Relaxed point defects in PtN2 (Pa-3)

Each is one defect in a periodic cell, named by the atoms that it adds and removes. Nearby atoms may have rearranged, and its site needn't be the most stable one. Unless it was free, the lattice is the bulk crystal's, which may come from another functional.

Ga in place of one Pt atom (GaN64Pt31, charge -1), loosely relaxed in r2SCAN:
96
Lattice="9.6409 0 0 0 9.6409 0 0 0 9.6409" pbc="T T T"
Pt 7.236 2.407 0
N 4.41 1.999 0.404
N 9.231 2.001 0.41
N 2.819 4.415 0.408
N 7.641 4.41 0.41
N 4.414 6.819 0.406
N 9.243 6.823 0.4
N 2.819 9.239 0.396
N 7.641 9.228 0.409
N 1.996 1.995 1.993
N 6.82 1.995 1.996
N 0.41 4.409 1.998
N 5.231 4.409 1.995
N 2 6.82 1.992
N 6.824 6.819 1.997
N 0.416 9.228 1.994
N 5.234 9.23 1.995
Pt 0 2.406 2.405
Pt 4.821 2.407 2.405
Pt 2.41 4.819 2.407
Pt 7.233 4.817 2.41
Pt 0.007 7.234 2.406
Pt 4.823 7.23 2.405
Pt 2.409 9.639 2.402
Pt 7.238 9.636 2.403
N 4.417 0.407 2.815
N 9.24 0.401 2.816
N 2.82 2.815 2.813
N 7.644 2.814 2.816
N 4.412 5.229 2.815
N 9.233 5.227 2.818
N 2.824 7.64 2.812
N 7.648 7.639 2.816
N 2.001 0.408 4.403
N 6.823 0.411 4.407
N 0.408 2.819 4.413
N 5.229 2.819 4.408
N 1.998 5.229 4.406
N 6.821 5.23 4.409
N 0.411 7.642 4.408
N 5.233 7.643 4.408
Pt 0.002 0 4.819
Pt 4.821 0 4.814
Pt 2.411 2.409 4.815
Pt 7.232 2.411 4.819
Pt 0 4.82 4.818
Pt 4.816 4.817 4.814
Pt 2.413 7.231 4.813
Pt 7.236 7.233 4.817
N 4.411 1.996 5.227
N 9.231 1.998 5.231
N 2.816 4.41 5.23
N 7.641 4.412 5.232
N 4.414 6.819 5.227
N 9.234 6.82 5.226
N 2.82 9.231 5.227
N 7.642 9.234 5.231
N 1.993 1.999 6.817
N 6.818 2 6.822
N 0.408 4.413 6.819
N 5.23 4.413 6.816
N 1.997 6.825 6.816
N 6.821 6.823 6.82
N 0.405 9.239 6.821
N 5.229 9.233 6.816
Pt 2.41 0.004 7.233
Pt 7.236 0.001 7.232
Pt 4.816 2.413 7.229
Pt 9.637 2.407 7.234
Pt 2.408 4.822 7.229
Pt 7.231 4.818 7.233
Pt 0.002 7.235 7.235
Pt 4.819 7.237 7.23
N 4.412 0.411 7.637
N 9.229 0.412 7.643
N 2.816 2.819 7.636
N 7.643 2.818 7.641
N 4.41 5.232 7.637
N 9.231 5.232 7.639
N 2.82 7.644 7.636
N 7.645 7.643 7.641
N 2.003 0.413 9.226
N 6.826 0.402 9.238
N 0.4 2.817 9.239
N 5.229 2.821 9.227
N 1.999 5.232 9.227
N 6.821 5.227 9.229
N 0.412 7.64 9.228
N 5.233 7.642 9.229
Ga 0.002 0 9.639
Pt 4.822 0.001 9.637
Pt 2.407 2.408 9.638
Pt -0.001 4.819 9.638
Pt 4.82 4.819 9.637
Pt 2.408 7.236 9.632
Pt 7.235 7.234 9.639

Ga in place of one Pt atom (GaN64Pt31, charge +1, atomic moments summing to 1.7 μB), loosely relaxed in r2SCAN:
96
Lattice="9.6409 0 0 0 9.6409 0 0 0 9.6409" pbc="T T T"
Pt 2.408 2.412 0.001
N 4.412 2.001 0.407
N 9.231 2.022 0.408
N 2.823 4.413 0.41
N 7.639 4.412 0.409
N 4.414 6.817 0.406
N 9.239 6.837 0.398
N 2.809 9.237 0.4
N 7.628 9.23 0.41
N 2.004 2.002 2
N 6.822 2 2.001
N 0.415 4.408 1.999
N 5.234 4.41 1.998
N 2.004 6.821 1.996
N 6.824 6.82 1.997
N 0.415 9.229 2.021
N 5.234 9.233 1.996
Pt 2.418 0.004 2.405
Pt 0.007 2.406 2.411
Pt 4.82 2.41 2.411
Pt 2.415 4.82 2.411
Pt 7.233 4.82 2.411
Pt 0.004 7.225 2.408
Pt 4.824 7.23 2.407
Pt 7.24 9.638 2.41
N 4.418 0.409 2.819
N 9.243 0.401 2.795
N 2.824 2.821 2.817
N 7.645 2.818 2.818
N 4.414 5.23 2.812
N 9.235 5.223 2.819
N 2.825 7.64 2.814
N 7.646 7.634 2.818
N 2.005 0.409 4.405
N 6.821 0.408 4.411
N 0.411 2.823 4.415
N 5.231 2.819 4.41
N 2 5.228 4.408
N 6.819 5.229 4.408
N 0.41 7.641 4.411
N 5.23 7.639 4.408
Pt 0.002 0.001 4.818
Pt 4.821 0.001 4.816
Pt 2.415 2.411 4.813
Pt 7.231 2.411 4.817
Pt 4.817 4.82 4.815
Pt 9.639 4.821 4.818
Pt 2.413 7.229 4.813
Pt 7.231 7.231 4.819
N 4.413 2 5.227
N 9.232 1.999 5.228
N 2.818 4.409 5.231
N 7.638 4.411 5.231
N 4.412 6.82 5.226
N 9.231 6.816 5.225
N 2.823 9.231 5.224
N 7.64 9.231 5.231
N 1.996 2.005 6.816
N 6.815 2 6.818
N 0.407 4.415 6.817
N 5.228 4.41 6.819
N 1.996 6.822 6.815
N 6.817 6.818 6.816
N 0.403 9.238 6.841
N 5.228 9.23 6.812
Pt 2.405 0.002 7.226
Pt 4.816 2.411 7.23
Pt 9.638 2.415 7.232
Pt 2.406 4.821 7.228
Pt 7.226 4.821 7.229
Pt 4.821 7.232 7.228
Pt 9.634 7.232 7.228
Pt 7.229 9.64 7.231
N 4.413 0.407 7.635
N 9.232 0.409 7.615
N 2.817 2.82 7.637
N 7.637 2.818 7.636
N 4.407 5.229 7.633
N 9.226 5.23 7.637
N 2.82 7.64 7.631
N 7.637 7.638 7.633
N 2.018 0.41 9.225
N 6.837 0.403 9.236
N 0.403 2.804 9.239
N 5.228 2.825 9.228
N 2.002 5.228 9.229
N 6.819 5.227 9.227
N 0.412 7.619 9.229
N 5.231 7.641 9.229
Ga 0.002 0.001 9.639
Pt 4.822 0.002 9.636
Pt 7.228 2.407 9.638
Pt -0.001 4.82 9.639
Pt 4.82 4.821 9.637
Pt 2.415 7.236 9.634
Pt 7.234 7.228 9.632

Ga in place of one Pt atom (GaN64Pt31, charge +3), loosely relaxed in r2SCAN:
96
Lattice="9.6409 0 0 0 9.6409 0 0 0 9.6409" pbc="T T T"
Ga 0.006 0.007 0.008
Pt 4.826 0.006 0.006
Pt 2.414 2.424 0.015
Pt 7.228 2.408 0.003
Pt 0.006 4.825 0.008
Pt 4.823 4.825 0.004
Pt 2.422 7.244 0.007
N 4.418 2.005 0.413
N 9.235 2.045 0.416
N 2.826 4.421 0.419
N 7.642 4.419 0.413
N 4.421 6.823 0.412
N 9.243 6.856 0.402
N 2.801 9.244 0.404
N 7.624 9.238 0.419
N 2.012 2.011 2.013
N 6.826 2.007 2.013
N 0.421 4.416 2.009
N 5.241 4.421 2.014
N 2.012 6.826 2.007
N 6.826 6.825 2.003
N 5.238 9.243 2.006
N 0.417 9.237 2.052
Pt 2.426 0.014 2.415
Pt 7.244 0 2.424
Pt 0.016 2.413 2.425
Pt 4.82 2.419 2.414
Pt 2.419 4.821 2.422
Pt 7.24 4.825 2.415
Pt 0.009 7.224 2.414
Pt 4.827 7.236 2.416
N 4.423 0.414 2.829
N 9.247 0.407 2.785
N 2.828 2.828 2.829
N 7.647 2.822 2.826
N 4.417 5.236 2.814
N 9.238 5.226 2.829
N 2.83 7.647 2.821
N 7.647 7.633 2.825
N 2.009 0.417 4.414
N 6.826 0.411 4.423
N 0.419 2.831 4.423
N 5.237 2.817 4.418
N 2.007 5.236 4.418
N 6.823 5.232 4.413
N 0.413 7.648 4.421
N 5.233 7.639 4.418
Pt 0.005 0.007 4.826
Pt 4.826 0.004 4.823
Pt 2.422 2.419 4.821
Pt 7.236 2.419 4.828
Pt 0.003 4.825 4.827
Pt 4.822 4.822 4.823
Pt 2.419 7.234 4.818
Pt 7.234 7.231 4.829
N 4.42 2.01 5.233
N 9.239 2.005 5.232
N 2.824 4.419 5.24
N 7.641 4.416 5.236
N 4.416 6.83 5.231
N 9.234 6.821 5.23
N 2.827 9.239 5.227
N 7.642 9.233 5.236
N 2.003 2.017 6.825
N 6.818 2.003 6.827
N 0.41 4.427 6.826
N 5.232 4.417 6.835
N 2.003 6.829 6.823
N 6.818 6.819 6.819
N 5.229 9.237 6.82
N 0.405 9.246 6.868
Pt 2.408 0.012 7.224
Pt 0.003 2.427 7.239
Pt 4.818 2.418 7.234
Pt 2.41 4.823 7.239
Pt 7.231 4.829 7.234
Pt 4.828 7.234 7.235
Pt 9.633 7.241 7.23
Pt 7.229 9.635 7.238
N 4.416 0.408 7.644
N 9.235 0.414 7.598
N 2.823 2.826 7.648
N 7.637 2.823 7.641
N 4.409 5.231 7.635
N 9.228 5.237 7.646
N 2.824 7.644 7.636
N 7.635 7.636 7.635
N 2.028 0.413 9.231
N 6.852 0.407 9.246
N 0.409 2.796 9.25
N 5.232 2.83 9.236
N 2.007 5.234 9.238
N 6.822 5.231 9.234
N 0.416 7.607 9.236
N 5.234 7.648 9.234
Pt 7.239 7.229 9.637

Ga in place of one Pt atom (GaN64Pt31, atomic moments summing to 0.9 μB), loosely relaxed in r2SCAN:
96
Lattice="9.6409 0 0 0 9.6409 0 0 0 9.6409" pbc="T T T"
Pt 2.417 2.407 0
N 4.414 1.997 0.406
N 9.235 2.019 0.409
N 2.823 4.415 0.41
N 7.641 4.407 0.406
N 4.409 6.819 0.408
N 9.236 6.835 0.399
N 2.818 9.24 0.399
N 7.642 9.227 0.405
N 2.005 1.999 1.999
N 6.823 1.996 1.996
N 0.412 4.407 1.997
N 5.231 4.41 1.999
N 2 6.823 1.998
N 6.82 6.819 1.996
N 0.413 9.229 2.004
N 5.228 9.232 1.997
Pt 2.41 0 2.407
Pt 0.006 2.405 2.406
Pt 4.825 2.41 2.407
Pt 2.411 4.822 2.407
Pt 7.234 4.818 2.404
Pt 0.002 7.233 2.407
Pt 4.822 7.232 2.408
Pt 7.229 9.634 2.401
N 4.413 0.41 2.819
N 9.24 0.403 2.806
N 2.826 2.82 2.819
N 7.645 2.815 2.816
N 4.411 5.23 2.817
N 9.233 5.226 2.816
N 2.823 7.641 2.817
N 7.642 7.637 2.816
N 2.002 0.409 4.405
N 6.823 0.41 4.405
N 0.411 2.823 4.409
N 5.231 2.821 4.408
N 2.003 5.228 4.407
N 6.824 5.229 4.403
N 0.408 7.644 4.408
N 5.229 7.642 4.409
Pt -0.001 0 4.817
Pt 4.821 0 4.819
Pt 2.411 2.409 4.819
Pt 7.233 2.41 4.82
Pt 0.002 4.822 4.817
Pt 4.824 4.823 4.82
Pt 2.408 7.232 4.817
Pt 7.229 7.232 4.817
N 4.413 2 5.226
N 9.234 1.998 5.225
N 2.822 4.411 5.231
N 7.642 4.412 5.227
N 4.409 6.822 5.228
N 9.231 6.819 5.224
N 2.819 9.232 5.229
N 7.64 9.233 5.229
N 2 2.002 6.821
N 6.82 1.999 6.819
N 0.411 4.413 6.818
N 5.232 4.408 6.82
N 1.997 6.826 6.82
N 6.817 6.82 6.817
N 0.401 9.237 6.828
N 5.228 9.23 6.818
Pt 2.411 0.004 7.234
Pt 4.822 2.407 7.23
Pt 9.639 2.407 7.226
Pt 2.411 4.823 7.23
Pt 7.233 4.82 7.226
Pt 4.82 7.228 7.23
Pt 9.635 7.235 7.228
Pt 7.231 9.639 7.228
N 4.412 0.408 7.639
N 9.229 0.411 7.63
N 2.822 2.822 7.639
N 7.642 2.819 7.637
N 4.412 5.228 7.639
N 9.232 5.232 7.637
N 2.821 7.644 7.639
N 7.638 7.641 7.637
N 2.001 0.412 9.229
N 6.824 0.399 9.236
N 0.405 2.805 9.235
N 5.232 2.822 9.229
N 2.003 5.231 9.23
N 6.822 5.224 9.224
N 0.407 7.621 9.225
N 5.227 7.643 9.231
Ga 0 0 9.637
Pt 4.821 -0.001 9.639
Pt 7.236 2.403 9.637
Pt 0.001 4.821 9.637
Pt 4.823 4.821 9.64
Pt 2.404 7.237 9.638
Pt 7.224 7.232 9.634

Ga in place of one Pt atom (GaN64Pt31, charge +2, atomic moments summing to 0.8 μB), loosely relaxed in r2SCAN:
96
Lattice="9.6409 0 0 0 9.6409 0 0 0 9.6409" pbc="T T T"
N 4.416 1.996 0.401
N 9.237 2.025 0.406
N 2.824 4.412 0.407
N 7.638 4.408 0.403
N 4.415 6.812 0.404
N 9.241 6.837 0.396
N 2.807 9.238 0.392
N 7.625 9.225 0.406
N 2.008 1.999 1.996
N 6.822 1.996 1.997
N 0.417 4.403 1.996
N 5.235 4.406 2
N 2.007 6.817 1.996
N 6.823 6.815 1.992
N 0.413 9.225 2.034
N 5.23 9.228 1.993
Pt 2.422 0.004 2.4
Pt 0.011 2.399 2.411
Pt 4.818 2.408 2.404
Pt 2.415 4.813 2.408
Pt 7.236 4.816 2.404
Pt 0.004 7.216 2.405
Pt 4.825 7.224 2.403
Pt 7.238 9.63 2.41
N 4.419 0.405 2.816
N 9.245 0.398 2.78
N 2.825 2.817 2.815
N 7.644 2.811 2.813
N 4.414 5.225 2.806
N 9.236 5.218 2.817
N 2.826 7.637 2.812
N 7.644 7.627 2.814
N 2.007 0.409 4.401
N 6.824 0.405 4.409
N 0.415 2.822 4.41
N 5.234 2.812 4.404
N 2.003 5.226 4.406
N 6.82 5.225 4.402
N 0.409 7.638 4.411
N 5.231 7.633 4.407
Pt 0.003 -0.001 4.818
Pt 2.42 2.412 4.81
Pt 7.234 2.411 4.816
Pt 0.002 4.817 4.816
Pt 4.817 4.813 4.811
Pt 2.415 7.224 4.812
Pt 7.232 7.226 4.814
Pt 4.823 9.637 4.81
N 4.417 1.998 5.22
N 9.235 1.996 5.222
N 2.82 4.409 5.229
N 7.639 4.409 5.225
N 4.414 6.818 5.223
N 9.231 6.811 5.222
N 2.823 9.23 5.218
N 7.64 9.226 5.225
N 2 2.004 6.811
N 6.817 1.994 6.815
N 0.409 4.414 6.814
N 5.232 4.408 6.819
N 2 6.821 6.813
N 6.818 6.813 6.81
N 5.227 9.228 6.806
N 0.404 9.233 6.85
Pt 2.412 0.001 7.217
Pt 0.001 2.416 7.227
Pt 4.817 2.411 7.221
Pt 2.409 4.819 7.228
Pt 7.23 4.815 7.224
Pt 4.826 7.225 7.225
Pt 9.636 7.234 7.222
Pt 7.225 9.629 7.228
N 4.417 0.405 7.632
N 9.235 0.405 7.593
N 2.819 2.816 7.633
N 7.639 2.813 7.63
N 4.41 5.226 7.626
N 9.229 5.229 7.635
N 2.822 7.636 7.628
N 7.635 7.63 7.628
N 2.021 0.409 9.219
N 6.839 0.397 9.234
N 0.405 2.796 9.235
N 5.231 2.819 9.222
N 2.004 5.225 9.228
N 6.819 5.221 9.222
N 0.407 7.608 9.227
N 5.23 7.636 9.226
Pt 2.412 2.412 9.64
Pt 7.232 2.399 9.631
Pt -0.001 4.815 9.637
Pt 4.822 4.816 9.634
Pt 2.414 7.236 9.634
Pt 7.235 7.221 9.629
Ga 0.003 9.638 9.636
Pt 4.823 9.637 9.633
